Relaxed structures from a DFT study of S on Si's site in SiGe (F-43m); an ordered alloy

They can include metastable forms, forms that only their symmetry keeps from distorting, and reference structures, such as a clean host or a free molecule. Many lattices were held, and may come from another functional. Learned potentials proposed many of the starting structures, and made any amorphous part.

A supercell with the defect (108 Ge, 1 S and 107 Si atoms, charge +2), relaxed in r2SCAN:
216
Lattice="-0.0001 0 -16.6403 16.6402 0 0.0001 0 -16.6402 0" pbc="T T T"
Ge 2.798 -13.866 -16.637
Ge 13.803 -13.803 -16.581
Ge 0.003 -11.07 -16.638
Ge 11.095 -11.095 -16.629
Ge 8.323 -8.323 -16.638
Ge 0.002 -5.553 -16.638
Ge 5.546 -5.546 -16.637
Ge 2.774 -2.774 -16.628
Ge 13.866 -2.798 -16.637
Ge 0.064 -0.064 -16.576
Ge 5.553 -0.002 -16.638
Ge 11.07 -0.003 -16.638
Si 6.934 -15.253 -15.251
Si 9.701 -12.481 -15.255
Si 6.934 -9.705 -15.253
Si 12.481 -9.701 -15.255
Si 4.162 -6.933 -15.253
Si 9.705 -6.934 -15.253
Si 15.253 -6.934 -15.251
Si 1.386 -4.166 -15.254
Si 6.933 -4.162 -15.253
Si 4.166 -1.386 -15.254
Si 12.469 -15.293 -15.242
Si 1.399 -15.216 -15.241
Si 4.169 -12.471 -15.245
Si 15.292 -12.469 -15.242
Si 1.395 -9.697 -15.245
Si 12.471 -4.17 -15.245
Si 9.697 -1.395 -15.245
Si 15.216 -1.4 -15.24
Ge 5.55 -13.867 -13.864
Ge 11.095 -13.857 -13.869
Ge 2.777 -11.091 -13.864
Ge 8.319 -11.091 -13.864
Ge 13.857 -11.095 -13.869
Ge 0.001 -8.318 -13.863
Ge 5.549 -8.32 -13.865
Ge 11.091 -8.319 -13.864
Ge 13.867 -5.55 -13.864
Ge 2.776 -5.549 -13.864
Ge 8.32 -5.549 -13.865
Ge 0.012 -2.775 -13.866
Ge 5.549 -2.776 -13.864
Ge 11.091 -2.777 -13.864
Ge 2.774 -0.012 -13.866
Ge 8.317 -0.001 -13.863
Ge 0.003 -13.866 -13.843
Ge 13.866 -0.003 -13.842
Si 9.709 -15.258 -12.483
Si 15.254 -15.254 -12.466
Si 4.158 -15.249 -12.482
Si 1.395 -12.471 -12.471
Si 6.934 -12.479 -12.479
Si 12.481 -12.481 -12.477
Si 4.162 -9.704 -12.478
Si 9.705 -9.705 -12.48
Si 15.257 -9.709 -12.483
Si 1.388 -6.933 -12.479
Si 6.933 -6.933 -12.479
Si 12.479 -6.934 -12.479
Si 4.161 -4.161 -12.479
Si 9.704 -4.163 -12.478
Si 15.249 -4.159 -12.482
Si 1.386 -1.387 -12.474
Si 6.933 -1.388 -12.478
Si 12.471 -1.395 -12.471
Ge 2.776 -13.867 -11.09
Ge 8.323 -13.866 -11.097
Ge 13.866 -13.866 -11.089
Ge 0.001 -11.091 -11.09
Ge 5.549 -11.093 -11.092
Ge 11.091 -11.091 -11.093
Ge 2.776 -8.32 -11.091
Ge 8.32 -8.32 -11.093
Ge 13.866 -8.323 -11.097
Ge 0.004 -5.546 -11.094
Ge 5.549 -5.549 -11.091
Ge 11.093 -5.549 -11.091
Ge 2.776 -2.776 -11.091
Ge 8.32 -2.776 -11.091
Ge 13.867 -2.776 -11.09
Ge 0.002 -0.002 -11.088
Ge 5.546 -0.004 -11.094
Ge 11.091 -0.001 -11.09
Si 1.389 -15.253 -9.707
Si 6.933 -15.252 -9.707
Si 12.477 -15.253 -9.707
Si 4.161 -12.479 -9.707
Si 9.704 -12.478 -9.709
Si 15.253 -12.477 -9.707
Si 1.387 -9.705 -9.707
Si 6.932 -9.705 -9.708
Si 12.478 -9.704 -9.709
Si 4.161 -6.933 -9.707
Si 9.705 -6.933 -9.708
Si 15.252 -6.933 -9.707
Si 1.388 -4.162 -9.707
Si 6.933 -4.161 -9.707
Si 12.479 -4.161 -9.706
Si 4.162 -1.388 -9.707
Si 9.705 -1.387 -9.706
Si 15.253 -1.389 -9.707
Ge 0.002 -13.866 -8.325
Ge 5.543 -13.866 -8.317
Ge 11.091 -13.866 -8.324
Ge 2.776 -11.091 -8.322
Ge 8.318 -11.092 -8.323
Ge 13.866 -11.091 -8.324
Ge 0.002 -8.323 -8.317
Ge 5.548 -8.32 -8.321
Ge 11.092 -8.318 -8.322
Ge 2.776 -5.549 -8.321
Ge 8.32 -5.548 -8.32
Ge 13.866 -5.543 -8.317
Ge 0.001 -2.777 -8.323
Ge 5.549 -2.776 -8.321
Ge 11.091 -2.776 -8.321
Ge 2.777 -0.001 -8.323
Ge 8.323 -0.002 -8.317
Ge 13.866 -0.001 -8.325
Si 4.158 -15.257 -6.931
Si 15.253 -15.253 -6.947
Si 9.708 -15.247 -6.932
Si 1.385 -12.48 -6.939
Si 6.931 -12.478 -6.937
Si 12.469 -12.469 -6.946
Si 4.16 -9.705 -6.935
Si 9.702 -9.702 -6.938
Si 15.247 -9.708 -6.932
Si 1.387 -6.934 -6.936
Si 6.933 -6.933 -6.935
Si 12.478 -6.931 -6.936
Si 4.162 -4.163 -6.936
Si 9.705 -4.16 -6.935
Si 15.258 -4.158 -6.931
Si 1.395 -1.395 -6.944
Si 6.934 -1.387 -6.935
Si 12.481 -1.385 -6.939
Ge 13.862 -13.862 -5.575
Ge 11.089 -11.089 -5.551
Ge 0.003 -0.003 -5.571
Ge 2.772 -13.857 -5.546
Ge 8.316 -13.866 -5.549
Ge 0.011 -11.095 -5.546
Ge 5.548 -11.091 -5.55
Ge 2.776 -8.319 -5.549
Ge 8.318 -8.318 -5.548
Ge 13.866 -8.316 -5.549
Ge 0.001 -5.551 -5.549
Ge 5.549 -5.549 -5.547
Ge 11.091 -5.547 -5.549
Ge 2.777 -2.777 -5.549
Ge 8.319 -2.776 -5.549
Ge 13.857 -2.771 -5.545
Ge 5.551 -0.001 -5.549
Ge 11.095 -0.011 -5.545
Si 1.398 -15.293 -4.172
Si 6.933 -15.253 -4.163
Si 12.466 -15.21 -4.174
Si 4.164 -12.48 -4.16
Si 9.694 -12.469 -4.172
Si 15.209 -12.466 -4.174
Si 1.385 -9.701 -4.16
Si 6.931 -9.704 -4.162
Si 12.469 -9.694 -4.171
Si 4.161 -6.934 -4.161
Si 9.704 -6.931 -4.162
Si 15.253 -6.933 -4.163
Si 1.395 -4.17 -4.169
Si 6.934 -4.161 -4.161
Si 12.481 -4.164 -4.16
Si 4.17 -1.395 -4.169
Si 9.701 -1.385 -4.159
Si 15.293 -1.398 -4.171
Ge 5.551 -13.866 -2.775
Ge 11.066 -13.862 -2.778
Ge 0.06 -13.802 -2.839
Ge 2.772 -11.095 -2.783
Ge 8.316 -11.091 -2.774
Ge 13.862 -11.066 -2.778
Ge 0.002 -8.315 -2.775
Ge 5.544 -8.323 -2.774
Ge 11.091 -8.316 -2.774
Ge 2.776 -5.551 -2.773
Ge 13.866 -5.551 -2.775
Ge 8.323 -5.544 -2.774
Ge 0.003 -2.798 -2.774
Ge 5.551 -2.776 -2.773
Ge 11.095 -2.772 -2.783
Ge 13.803 -0.059 -2.837
Ge 2.798 -0.003 -2.774
Ge 8.315 -0.001 -2.775
Si 4.174 -15.254 -1.386
Si 9.693 -15.253 -1.387
S 15.259 -15.259 -1.381
Si 6.933 -12.477 -1.387
Si 12.466 -12.466 -1.43
Si 4.158 -9.709 -1.383
Si 9.708 -9.708 -1.393
Si 15.253 -9.693 -1.387
Si 1.389 -6.934 -1.387
Si 6.933 -6.933 -1.388
Si 12.477 -6.933 -1.387
Si 4.159 -4.159 -1.391
Si 9.709 -4.158 -1.383
Si 15.254 -4.174 -1.386
Si 1.4 -1.4 -1.425
Si 6.934 -1.389 -1.387
Si 1.398 -12.469 -1.348
Si 12.469 -1.398 -1.347
Ge 8.316 -13.866 0.001
Ge 5.551 -11.091 0
Ge 2.777 -8.318 0.001
Ge 13.866 -8.315 0.001
Ge 11.091 -5.551 0.001
Ge 8.318 -2.777 0.001
